Relaxed structures: P63/mmc Mg(0001) on Cmcm TiSi2(010)

16 cells of Mg(0001) on 11 of TiSi2(010), with [5-720] along [10-3]; the film is strained by +1.6% and −0.6% in the plane and −0.1% along its normal. The learned potential PET-MAD placed the film on the substrate, for up to three pairs of terminations. DFT then relaxed up to 6 Å on each side of the interface, with the rest of the substrate held and the rest of the film rigid, and the same atoms of each slab alone.

The interface (Mg80Si88Ti44), relaxed in r2SCAN+rVV10:
212
Lattice="3.5224 10.6902 0 -10.5672 7.1268 0 0 0 38.4" pbc="T T F"
Si -5.283 4.452 7.035
Si -1.76 4.452 7.035
Si -8.805 8.015 7.035
Si -5.283 8.015 7.035
Si -1.76 8.015 7.035
Si 1.762 8.015 7.035
Si -8.805 11.579 7.035
Si -5.283 11.579 7.035
Si -1.761 11.579 7.035
Si 1.762 11.579 7.035
Si -5.283 15.142 7.035
Ti -3.522 2.671 7.625
Ti 0 2.671 7.625
Ti -7.045 6.235 7.625
Ti -3.522 6.235 7.625
Ti 0 6.235 7.625
Ti -7.045 9.798 7.625
Ti -3.522 9.798 7.625
Ti 0 9.798 7.625
Ti -7.045 13.361 7.625
Ti -3.522 13.361 7.625
Ti -7.045 16.925 7.625
Si 0.002 0.893 9.577
Si -1.76 2.675 9.599
Si -3.52 4.457 9.577
Si 0.002 4.457 9.577
Si -8.805 6.238 9.599
Si -5.282 6.238 9.599
Si -1.76 6.238 9.599
Si 1.763 6.238 9.599
Si -7.043 8.02 9.577
Si -3.52 8.02 9.577
Si 0.002 8.02 9.577
Si -8.805 9.802 9.599
Si -5.282 9.802 9.599
Si -1.76 9.801 9.599
Si 1.763 9.802 9.599
Si -7.043 11.584 9.577
Si -3.52 11.584 9.577
Si 0.002 11.584 9.577
Si -5.282 13.365 9.599
Si -1.76 13.365 9.599
Si -7.043 15.147 9.577
Si -3.52 15.147 9.577
Ti -5.284 4.454 11.595
Ti -1.761 4.454 11.595
Ti -8.806 8.018 11.595
Ti -5.284 8.018 11.595
Ti -1.761 8.018 11.595
Ti 1.761 8.018 11.595
Ti -8.806 11.581 11.595
Ti -5.283 11.581 11.595
Ti -1.761 11.581 11.595
Ti 1.761 11.581 11.595
Ti -5.284 15.145 11.595
Si -3.522 2.673 12.167
Si 0 2.673 12.167
Si -7.045 6.236 12.167
Si -3.522 6.236 12.167
Si 0 6.236 12.167
Si -7.045 9.799 12.167
Si -3.522 9.799 12.167
Si 0 9.799 12.167
Si -7.045 13.363 12.167
Si -3.522 13.363 12.167
Si -7.045 16.926 12.167
Si 0 0.891 13.743
Si -3.522 4.454 13.743
Si 0 4.454 13.743
Si -7.045 8.018 13.743
Si -3.522 8.018 13.743
Si 0 8.018 13.743
Si -7.045 11.581 13.743
Si -3.522 11.581 13.743
Si 0 11.581 13.743
Si -7.045 15.145 13.743
Si -3.522 15.145 13.743
Ti -1.765 2.667 14.306
Ti -8.804 6.233 14.326
Ti -5.287 6.24 14.318
Ti -1.76 6.241 14.306
Ti 1.764 6.229 14.318
Ti -8.801 9.796 14.318
Ti -5.285 9.801 14.325
Ti -1.758 9.809 14.316
Ti 1.758 9.79 14.318
Ti -5.285 13.363 14.33
Ti -1.762 13.371 14.317
Si -3.529 2.678 16.328
Si 0.005 2.655 16.315
Si -5.283 4.469 16.346
Si -1.761 4.452 16.274
Si 0.006 6.232 16.323
Si -3.527 6.252 16.317
Si -8.806 8.007 16.348
Si -1.758 8.034 16.299
Si 1.757 8.006 16.34
Si -3.522 9.822 16.346
Si -8.805 11.567 16.342
Si -1.758 11.595 16.337
Si 1.758 11.564 16.302
Si -7.044 16.903 16.347
Si -7.043 6.245 16.357
Si -5.281 8.028 16.351
Si -7.045 9.791 16.358
Si -0.001 9.801 16.352
Si -5.282 11.582 16.354
Si -7.047 13.343 16.358
Si -3.52 13.383 16.355
Si -5.284 15.142 16.354
Ti -0.044 0.847 18.265
Ti -0.032 4.425 18.257
Ti -3.484 4.482 18.274
Ti -7.047 8.018 18.333
Ti -0.022 8.015 18.3
Ti -3.472 8.057 18.27
Ti -7.061 11.533 18.328
Ti -3.489 11.646 18.293
Ti 0.023 11.591 18.306
Ti -7.079 15.078 18.309
Ti -3.512 15.194 18.318
Si -1.759 2.653 18.479
Si -1.751 6.253 18.457
Si 1.762 9.717 18.874
Si -1.762 9.887 18.881
Si -5.279 13.36 18.94
Si 1.718 6.143 19.034
Si -8.853 6.248 19.004
Si -8.871 9.763 19.043
Si -5.226 9.786 19.042
Si -5.218 6.278 19.078
Si -1.734 13.461 19.068
Mg -1.912 3.011 21.094
Mg 1.096 4.35 21.09
Mg -4.594 4.59 21.125
Mg -1.643 5.971 21.081
Mg -7.1 6.378 21.08
Mg 1.334 7.694 21.121
Mg -4.432 7.854 21.137
Mg -9.611 8.205 21.108
Mg -6.974 9.695 21.087
Mg -6.812 12.881 21.094
Mg -3.742 13.874 21.09
Mg -4.072 10.869 21.179
Mg -1.242 11.966 21.158
Mg -6.436 15.88 21.177
Mg -1.407 8.927 21.275
Mg 1.523 10.743 21.264
Mg -0.048 2.782 23.636
Mg -2.706 4.558 23.687
Mg 0.173 5.935 23.654
Mg -5.345 6.294 23.705
Mg -2.52 7.622 23.705
Mg -7.94 8.1 23.687
Mg 0.403 9.056 23.735
Mg -5.149 9.44 23.715
Mg 3.284 10.362 23.716
Mg -2.276 10.734 23.723
Mg -7.762 11.249 23.693
Mg 0.59 12.175 23.73
Mg -4.926 12.56 23.675
Mg -2.035 13.851 23.702
Mg -7.54 14.38 23.716
Mg -4.646 15.655 23.689
Mg -1.861 2.929 26.245
Mg 1.001 4.265 26.245
Mg -4.502 4.711 26.245
Mg -1.64 6.047 26.245
Mg -7.144 6.492 26.245
Mg 1.222 7.383 26.245
Mg -4.282 7.829 26.245
Mg -9.786 8.274 26.245
Mg -1.42 9.165 26.245
Mg -6.924 9.61 26.245
Mg 1.442 10.501 26.245
Mg -4.062 10.947 26.245
Mg -1.2 12.283 26.245
Mg -6.704 12.728 26.245
Mg -3.842 14.065 26.245
Mg -6.484 15.846 26.245
Mg -0.05 2.767 28.836
Mg -2.692 4.548 28.836
Mg 0.17 5.885 28.836
Mg -5.334 6.33 28.836
Mg -2.472 7.666 28.836
Mg -7.976 8.112 28.836
Mg 0.39 9.003 28.836
Mg -5.114 9.448 28.836
Mg 3.252 10.339 28.836
Mg -2.252 10.784 28.836
Mg -7.755 11.23 28.836
Mg 0.61 12.121 28.836
Mg -4.893 12.566 28.836
Mg -2.031 13.902 28.836
Mg -7.535 14.348 28.836
Mg -4.673 15.684 28.836
Mg -1.861 2.927 31.447
Mg 1.001 4.264 31.447
Mg -4.503 4.709 31.447
Mg -1.641 6.045 31.447
Mg -7.144 6.491 31.447
Mg 1.221 7.382 31.447
Mg -4.283 7.827 31.447
Mg -9.786 8.272 31.447
Mg -1.421 9.163 31.447
Mg -6.924 9.609 31.447
Mg 1.441 10.5 31.447
Mg -4.062 10.945 31.447
Mg -1.2 12.281 31.447
Mg -6.704 12.727 31.447
Mg -3.842 14.063 31.447
Mg -6.484 15.845 31.447

The strained slab of P63/mmc Mg(0001) alone (Mg80), relaxed in r2SCAN+rVV10:
80
Lattice="3.5224 10.6902 0 -10.5672 7.1268 0 0 0 24" pbc="T T F"
Mg -1.859 2.921 6.799
Mg 1.002 4.26 6.8
Mg -4.503 4.705 6.799
Mg -1.64 6.04 6.801
Mg -7.144 6.486 6.8
Mg 1.223 7.377 6.801
Mg -4.281 7.822 6.803
Mg -9.785 8.269 6.801
Mg -1.42 9.159 6.806
Mg -6.922 9.603 6.802
Mg 1.44 10.495 6.801
Mg -4.061 10.94 6.802
Mg -1.198 12.278 6.802
Mg -6.704 12.722 6.799
Mg -3.842 14.058 6.802
Mg -6.483 15.841 6.802
Mg -0.053 2.761 9.41
Mg -2.696 4.542 9.41
Mg 0.166 5.879 9.412
Mg -5.338 6.322 9.412
Mg -2.477 7.66 9.414
Mg -7.979 8.105 9.413
Mg 0.387 8.996 9.414
Mg -5.118 9.442 9.413
Mg 3.248 10.333 9.412
Mg -2.254 10.778 9.41
Mg -7.76 11.224 9.413
Mg 0.608 12.115 9.413
Mg -4.897 12.561 9.412
Mg -2.035 13.896 9.414
Mg -7.539 14.342 9.412
Mg -4.677 15.678 9.413
Mg -1.857 2.924 11.999
Mg 1.005 4.26 11.999
Mg -4.499 4.706 11.999
Mg -1.637 6.042 11.999
Mg -7.14 6.488 11.999
Mg 1.225 7.378 11.999
Mg -4.278 7.824 11.999
Mg -9.782 8.269 11.999
Mg -1.417 9.16 11.999
Mg -6.92 9.606 11.999
Mg 1.445 10.496 11.999
Mg -4.058 10.942 11.999
Mg -1.196 12.278 11.999
Mg -6.7 12.724 11.999
Mg -3.838 14.06 11.999
Mg -6.48 15.842 11.999
Mg -0.046 2.762 14.59
Mg -2.688 4.544 14.59
Mg 0.174 5.88 14.59
Mg -5.33 6.325 14.59
Mg -2.468 7.662 14.59
Mg -7.972 8.107 14.59
Mg 0.394 8.998 14.59
Mg -5.11 9.444 14.59
Mg 3.256 10.334 14.59
Mg -2.248 10.78 14.59
Mg -7.752 11.225 14.59
Mg 0.614 12.116 14.59
Mg -4.89 12.561 14.59
Mg -2.028 13.898 14.59
Mg -7.531 14.343 14.59
Mg -4.67 15.679 14.59
Mg -1.857 2.923 17.201
Mg 1.005 4.259 17.201
Mg -4.499 4.704 17.201
Mg -1.637 6.041 17.201
Mg -7.141 6.486 17.201
Mg 1.225 7.377 17.201
Mg -4.279 7.822 17.201
Mg -9.783 8.268 17.201
Mg -1.417 9.159 17.201
Mg -6.921 9.604 17.201
Mg 1.445 10.495 17.201
Mg -4.059 10.94 17.201
Mg -1.197 12.277 17.201
Mg -6.7 12.722 17.201
Mg -3.839 14.058 17.201
Mg -6.48 15.84 17.201

The interface (Mg80Si88Ti44), relaxed in r2SCAN+rVV10:
212
Lattice="3.5224 10.6902 0 -10.5672 7.1268 0 0 0 38.4" pbc="T T F"
Si -0.004 0.892 7.147
Si -3.527 4.456 7.147
Si -0.004 4.456 7.147
Si -7.049 8.019 7.147
Si -3.527 8.019 7.147
Si -0.004 8.019 7.147
Si -7.049 11.583 7.147
Si -3.527 11.583 7.147
Si -0.005 11.583 7.147
Si -7.049 15.146 7.147
Si -3.527 15.146 7.147
Si -1.763 2.679 7.162
Si -8.808 6.242 7.162
Si -5.285 6.242 7.162
Si -1.763 6.242 7.162
Si 1.759 6.242 7.162
Si -8.808 9.806 7.162
Si -5.285 9.806 7.162
Si -1.763 9.806 7.162
Si 1.759 9.806 7.162
Si -5.285 13.369 7.162
Si -1.763 13.369 7.162
Ti -5.286 4.455 9.177
Ti -1.764 4.455 9.177
Ti -8.809 8.019 9.177
Ti -5.286 8.019 9.177
Ti -1.764 8.019 9.177
Ti 1.759 8.019 9.177
Ti -8.809 11.582 9.177
Ti -5.286 11.582 9.177
Ti -1.764 11.582 9.177
Ti 1.759 11.582 9.177
Ti -5.286 15.145 9.177
Si -3.525 2.674 9.664
Si -0.003 2.674 9.664
Si -7.048 6.238 9.664
Si -3.525 6.238 9.664
Si -0.003 6.238 9.664
Si -7.048 9.801 9.664
Si -3.525 9.801 9.664
Si -0.003 9.801 9.664
Si -7.048 13.365 9.664
Si -3.525 13.365 9.664
Si -7.048 16.928 9.664
Si 0 0.89 11.281
Si -3.523 4.454 11.281
Si 0 4.454 11.281
Si -7.045 8.017 11.281
Si -3.523 8.017 11.281
Si 0 8.017 11.281
Si -7.045 11.581 11.281
Si -3.523 11.581 11.281
Si 0 11.581 11.281
Si -7.045 15.144 11.281
Si -3.523 15.144 11.281
Ti -1.761 2.673 11.9
Ti -8.806 6.236 11.9
Ti -5.284 6.236 11.9
Ti -1.761 6.236 11.9
Ti 1.761 6.236 11.9
Ti -8.806 9.799 11.9
Ti -5.284 9.799 11.9
Ti -1.761 9.799 11.9
Ti 1.761 9.799 11.9
Ti -5.284 13.363 11.9
Ti -1.761 13.363 11.9
Si -3.518 2.666 13.92
Si -0.005 2.68 13.911
Si -5.274 4.445 13.88
Si -1.76 4.453 13.898
Si -7.041 6.233 13.883
Si -3.517 6.227 13.911
Si -0.002 6.243 13.919
Si -8.812 8.024 13.869
Si -5.278 8.011 13.87
Si -1.758 8.016 13.893
Si 1.752 8.024 13.891
Si -7.048 9.803 13.885
Si -3.515 9.792 13.897
Si 0.001 9.801 13.923
Si -8.816 11.592 13.881
Si -5.283 11.579 13.861
Si -1.753 11.576 13.889
Si 1.758 11.581 13.897
Si -7.052 13.37 13.889
Si -3.516 13.356 13.887
Si -5.285 15.146 13.86
Si -7.053 16.933 13.898
Ti -7.043 8.017 15.836
Ti -7.056 11.597 15.841
Ti -3.521 11.566 15.842
Ti -3.517 15.131 15.834
Ti -7.043 15.163 15.842
Ti -0.006 0.907 15.87
Ti -3.517 4.429 15.889
Ti 0.001 4.478 15.891
Ti -3.516 7.997 15.87
Ti -0.017 8.03 15.898
Ti 0.011 11.571 15.902
Si -8.799 6.265 16.428
Si -5.288 9.767 16.439
Si -5.285 13.361 16.404
Si -5.291 6.171 16.528
Si -8.799 9.857 16.511
Si -1.768 6.225 16.631
Si 1.771 6.315 16.628
Si -1.776 9.808 16.634
Si -1.774 13.315 16.611
Si -1.75 2.666 16.651
Si 1.774 9.789 16.675
Si -5.294 11.569 17.979
Si -5.274 15.156 17.966
Si -5.314 7.981 18.085
Si -8.774 8.052 18.054
Si -8.755 11.631 18.24
Si -5.34 4.405 18.301
Si -1.755 4.452 18.343
Si -1.807 8.005 18.319
Si -1.834 11.551 18.434
Si 1.812 11.593 18.395
Ti -7.082 6.232 18.483
Si 1.832 8.06 18.535
Ti -7.009 9.809 18.481
Ti -3.621 9.757 18.515
Ti -3.615 13.345 18.488
Ti -6.952 13.386 18.502
Ti -6.932 16.96 18.526
Ti -3.564 2.617 18.598
Ti 0.085 2.733 18.574
Ti -3.599 6.162 18.557
Ti 0.034 6.302 18.61
Ti -0.012 9.808 18.624
Mg -5.326 11.814 20.692
Mg -5.191 15.053 20.683
Mg -8.55 7.556 20.756
Mg -5.495 8.672 20.792
Mg -8.339 10.621 20.93
Mg -3.101 4.028 21.044
Mg -5.684 5.638 20.959
Mg -2.315 13.278 21.031
Mg -0.344 5.017 21.126
Mg -2.8 7.136 21.076
Mg -0.074 8.219 21.079
Mg -2.525 10.196 21.089
Mg 0.155 11.501 21.053
Mg -8.183 13.655 21.087
Mg -0.667 1.94 21.187
Mg 2.553 9.597 21.153
Mg -6.651 7.325 23.525
Mg -6.406 10.422 23.513
Mg -6.176 13.525 23.51
Mg -3.341 14.89 23.549
Mg -5.967 16.652 23.532
Mg 1.514 5.029 23.65
Mg -4.011 5.514 23.614
Mg -1.135 6.814 23.647
Mg -3.786 8.634 23.593
Mg -9.271 9.07 23.607
Mg -0.901 9.94 23.636
Mg -3.551 11.76 23.571
Mg -0.696 13.077 23.625
Mg -1.376 3.7 23.673
Mg 1.726 8.134 23.669
Mg 1.925 11.263 23.683
Mg -0.524 2.096 26.182
Mg -3.165 3.878 26.182
Mg -0.303 5.214 26.182
Mg -5.807 5.659 26.182
Mg -2.945 6.996 26.182
Mg -8.449 7.441 26.182
Mg -0.083 8.332 26.182
Mg -5.587 8.777 26.182
Mg 2.779 9.668 26.182
Mg -2.725 10.114 26.182
Mg -8.229 10.559 26.182
Mg 0.137 11.45 26.182
Mg -5.367 11.895 26.182
Mg -2.505 13.232 26.182
Mg -8.009 13.677 26.182
Mg -5.147 15.013 26.182
Mg -1.355 3.716 28.773
Mg 1.507 5.052 28.773
Mg -3.997 5.497 28.773
Mg -1.135 6.833 28.773
Mg -6.639 7.279 28.773
Mg 1.727 8.17 28.773
Mg -3.777 8.615 28.773
Mg -9.28 9.061 28.773
Mg -0.915 9.951 28.773
Mg -6.418 10.397 28.773
Mg 1.947 11.288 28.773
Mg -3.556 11.733 28.773
Mg -0.695 13.069 28.773
Mg -6.198 13.515 28.773
Mg -3.336 14.851 28.773
Mg -5.978 16.633 28.773
Mg -0.524 2.094 31.385
Mg -3.166 3.876 31.385
Mg -0.304 5.213 31.385
Mg -5.808 5.658 31.385
Mg -2.946 6.994 31.385
Mg -8.449 7.44 31.385
Mg -0.084 8.33 31.385
Mg -5.587 8.776 31.385
Mg 2.778 9.667 31.385
Mg -2.725 10.112 31.385
Mg -8.229 10.558 31.385
Mg 0.137 11.448 31.385
Mg -5.367 11.894 31.385
Mg -2.505 13.23 31.385
Mg -8.009 13.675 31.385
Mg -5.147 15.012 31.385

The interface (Mg80Si88Ti44), relaxed in r2SCAN+rVV10:
212
Lattice="3.5224 10.6902 0 -10.5672 7.1268 0 0 0 38.4" pbc="T T F"
Ti -0.003 0.891 7.248
Ti -3.526 4.454 7.248
Ti -0.003 4.454 7.248
Ti -7.048 8.017 7.248
Ti -3.526 8.017 7.248
Ti -0.003 8.017 7.248
Ti -7.048 11.581 7.248
Ti -3.526 11.581 7.248
Ti -0.003 11.581 7.248
Ti -7.048 15.144 7.248
Ti -3.526 15.144 7.248
Si -1.764 2.673 7.43
Si -8.809 6.236 7.43
Si -5.287 6.236 7.43
Si -1.764 6.236 7.43
Si 1.758 6.236 7.43
Si -8.809 9.8 7.43
Si -5.287 9.8 7.43
Si -1.764 9.8 7.43
Si 1.758 9.8 7.43
Si -5.287 13.363 7.43
Si -1.764 13.363 7.43
Si -5.284 4.453 9.159
Si -1.762 4.453 9.159
Si -8.807 8.016 9.159
Si -5.284 8.016 9.159
Si -1.762 8.016 9.159
Si 1.76 8.016 9.159
Si -8.807 11.579 9.159
Si -5.284 11.579 9.159
Si -1.762 11.579 9.159
Si 1.76 11.579 9.159
Si -5.284 15.143 9.159
Ti -3.522 2.67 9.827
Ti 0.001 2.67 9.827
Ti -7.044 6.234 9.827
Ti -3.522 6.234 9.827
Ti 0.001 6.234 9.827
Ti -7.044 9.797 9.827
Ti -3.522 9.797 9.827
Ti 0.001 9.797 9.827
Ti -7.044 13.36 9.827
Ti -3.522 13.36 9.827
Ti -7.044 16.924 9.827
Si 0 0.891 11.78
Si -1.761 2.673 11.788
Si -3.522 4.454 11.78
Si 0 4.454 11.78
Si -8.806 6.236 11.788
Si -5.284 6.236 11.788
Si -1.761 6.236 11.788
Si 1.761 6.236 11.788
Si -7.045 8.018 11.78
Si -3.522 8.018 11.78
Si 0 8.018 11.78
Si -8.806 9.799 11.788
Si -5.284 9.799 11.788
Si -1.761 9.799 11.788
Si 1.761 9.799 11.788
Si -7.045 11.581 11.78
Si -3.522 11.581 11.78
Si 0 11.581 11.78
Si -5.284 13.363 11.788
Si -1.761 13.363 11.788
Si -7.045 15.145 11.78
Si -3.522 15.145 11.78
Ti -5.284 4.454 13.767
Ti -1.761 4.454 13.767
Ti -8.806 8.018 13.767
Ti -5.284 8.018 13.767
Ti -1.761 8.018 13.767
Ti 1.761 8.018 13.767
Ti -8.806 11.581 13.767
Ti -5.284 11.581 13.767
Ti -1.761 11.581 13.767
Ti 1.761 11.581 13.767
Ti -5.284 15.145 13.767
Si -3.523 2.673 14.332
Si 0.004 2.671 14.347
Si -3.523 6.238 14.335
Si 0.001 6.233 14.341
Si -3.523 9.803 14.341
Si 0 9.797 14.334
Si -3.524 13.365 14.349
Si -7.048 6.237 14.351
Si -7.046 9.801 14.352
Si -7.043 13.362 14.352
Si -7.041 16.925 14.351
Si 0.006 0.888 15.949
Si -3.524 4.456 15.921
Si 0.004 4.452 15.943
Si -3.524 8.021 15.93
Si 0.002 8.015 15.93
Si -3.522 11.583 15.943
Si 0.001 11.58 15.921
Si -7.049 8.021 15.951
Si -7.045 11.582 15.953
Si -7.037 15.142 15.952
Si -3.525 15.147 15.95
Ti -1.758 2.673 16.516
Ti -5.287 6.242 16.521
Ti -1.76 6.235 16.52
Ti 1.762 6.235 16.533
Ti -8.806 9.801 16.547
Ti -5.284 9.804 16.534
Ti -1.76 9.799 16.52
Ti 1.766 9.795 16.52
Ti -5.278 13.361 16.545
Ti -1.763 13.364 16.517
Ti -8.803 6.237 16.554
Si -3.517 2.673 18.464
Si -5.209 4.47 18.522
Si -1.826 4.462 18.539
Si -0.009 6.173 18.547
Si -3.522 6.289 18.479
Si 1.726 7.983 18.519
Si -5.24 8.054 18.533
Si 0.008 9.75 18.49
Si -3.507 9.865 18.526
Si 1.696 11.566 18.495
Si -0.032 2.639 18.606
Si -7.013 6.239 18.608
Si -8.809 8.005 18.577
Si -1.761 8.02 18.562
Si -7.033 9.794 18.593
Si -8.82 11.549 18.555
Si -5.265 11.615 18.566
Si -1.692 11.577 18.558
Si -7.06 13.36 18.591
Si -3.493 13.4 18.579
Si -5.279 15.158 18.578
Si -7.082 16.923 18.621
Mg -0.615 4.15 20.918
Mg -6.361 4.388 20.932
Mg -8.878 6.248 20.909
Mg -0.443 7.317 20.95
Mg -3.217 8.672 20.919
Mg -8.662 9.489 20.937
Mg -3.058 11.856 20.881
Mg -0.85 0.995 20.966
Mg -3.376 5.626 21.034
Mg -6.103 7.51 21.026
Mg 2.412 8.609 21.041
Mg -0.31 10.379 21.044
Mg -5.833 10.59 21.032
Mg -8.415 12.651 21.016
Mg -5.573 13.716 20.952
Mg -3.628 2.665 21.099
Mg -1.765 2.566 23.487
Mg 1.081 3.886 23.486
Mg -4.462 4.299 23.511
Mg -1.544 5.669 23.477
Mg -7.087 6.039 23.505
Mg 1.291 7.028 23.509
Mg -4.22 7.383 23.49
Mg -9.7 7.863 23.465
Mg -1.357 8.775 23.483
Mg -6.87 9.168 23.513
Mg 1.515 10.151 23.504
Mg -3.986 10.481 23.478
Mg -1.161 11.885 23.515
Mg -6.629 12.293 23.497
Mg -3.769 13.602 23.481
Mg -6.392 15.414 23.474
Mg -0.954 0.899 26.024
Mg -3.596 2.681 26.024
Mg -0.734 4.017 26.024
Mg -6.237 4.462 26.024
Mg -3.376 5.799 26.024
Mg -8.879 6.244 26.024
Mg -0.514 7.135 26.024
Mg -6.017 7.58 26.024
Mg 2.348 8.471 26.024
Mg -3.155 8.917 26.024
Mg -8.659 9.362 26.024
Mg -0.294 10.253 26.024
Mg -5.797 10.698 26.024
Mg -2.935 12.035 26.024
Mg -8.439 12.48 26.024
Mg -5.577 13.816 26.024
Mg -1.785 2.519 28.615
Mg 1.077 3.855 28.615
Mg -4.427 4.3 28.615
Mg -1.565 5.637 28.615
Mg -7.069 6.082 28.615
Mg 1.297 6.973 28.615
Mg -4.207 7.418 28.615
Mg -9.711 7.864 28.615
Mg -1.345 8.755 28.615
Mg -6.849 9.2 28.615
Mg 1.517 10.091 28.615
Mg -3.987 10.536 28.615
Mg -1.125 11.872 28.615
Mg -6.629 12.318 28.615
Mg -3.767 13.654 28.615
Mg -6.408 15.436 28.615
Mg -0.954 0.897 31.227
Mg -3.596 2.679 31.227
Mg -0.734 4.016 31.227
Mg -6.238 4.461 31.227
Mg -3.376 5.797 31.227
Mg -8.88 6.243 31.227
Mg -0.514 7.133 31.227
Mg -6.018 7.579 31.227
Mg 2.348 8.47 31.227
Mg -3.156 8.915 31.227
Mg -8.659 9.361 31.227
Mg -0.294 10.252 31.227
Mg -5.798 10.697 31.227
Mg -2.936 12.033 31.227
Mg -8.439 12.479 31.227
Mg -5.577 13.815 31.227
